Relaxed structures from a DFT study of gaseous Ag(CO); name: carbonylsilver

They can include metastable forms and fragments. An ion may have rearranged or come apart. Learned potentials proposed many of the starting structures.

The neutral form of Ag(CO) (1 Ag, 1 C and 1 O atoms, doublet), relaxed in ωB97X-D3(BJ):
3
pbc="F F F"
Ag 1.353 1.351 0.65
C -0.536 -0.153 -0.485
O -0.817 -1.198 -0.166

The cation of Ag(CO) (1 Ag, 1 C and 1 O atoms, charge +1, singlet), relaxed in ωB97X-D3(BJ):
3
pbc="F F F"
Ag 1.206 1.247 0.556
C -0.234 -0.243 -0.108
O -0.971 -1.005 -0.449

The anion of Ag(CO) (1 Ag, 1 C and 1 O atoms, charge -1, singlet), relaxed in ωB97X-D3(BJ):
3
pbc="F F F"
Ag 1.819 1.456 1.052
C -0.888 -0.228 -0.787
O -0.931 -1.229 -0.265
